Relaxed crystal structures

Yb2Pd2In (P4/mbm), relaxed in r2SCAN:
{"group": "P4/mbm", "cell": {"a": 7.497, "c": 3.875}, "sites": [["Yb", "4g", 0.1699, 0.6699, 0], ["Pd", "4h", 0.3684, 0.8684, 0.5], ["In", "2b", 0, 0, 0.5]]}

Mg2Pd2In (P4/mbm), relaxed in r2SCAN:
{"group": "P4/mbm", "cell": {"a": 7.237, "c": 3.42}, "sites": [["Mg", "4g", 0.1513, 0.6513, 0], ["Pd", "4h", 0.355, 0.855, 0.5], ["In", "2b", 0, 0, 0.5]]}

Pd2Cd2In (P4/mbm), relaxed in r2SCAN:
{"group": "P4/mbm", "cell": {"a": 7.011, "c": 3.865}, "sites": [["Cd", "4g", 0.1524, 0.6524, 0], ["Pd", "4h", 0.3543, 0.8543, 0.5], ["In", "2b", 0, 0, 0.5]]}

Pd2Hg2In (P4/mbm), relaxed in r2SCAN:
{"group": "P4/mbm", "cell": {"a": 7.058, "c": 3.89}, "sites": [["Hg", "4g", 0.1541, 0.6541, 0], ["Pd", "4h", 0.354, 0.854, 0.5], ["In", "2b", 0, 0, 0.5]]}

Mg2Ni2In (P4/mbm), relaxed in r2SCAN:
{"group": "P4/mbm", "cell": {"a": 6.541, "c": 3.829}, "sites": [["Mg", "4g", 0.1632, 0.6632, 0], ["Ni", "4h", 0.3714, 0.8714, 0.5], ["In", "2b", 0, 0, 0.5]]}

La2Ir2In (P4/mbm), relaxed in r2SCAN:
{"group": "P4/mbm", "cell": {"a": 7.637, "c": 4.081}, "sites": [["La", "4g", 0.1784, 0.6784, 0], ["Ir", "4h", 0.3752, 0.8752, 0.5], ["In", "2b", 0, 0, 0.5]]}

Pt2Cd2In (P4/mbm), relaxed in r2SCAN:
{"group": "P4/mbm", "cell": {"a": 7.03, "c": 3.896}, "sites": [["Cd", "4g", 0.1553, 0.6553, 0], ["Pt", "4h", 0.3569, 0.8569, 0.5], ["In", "2b", 0, 0, 0.5]]}
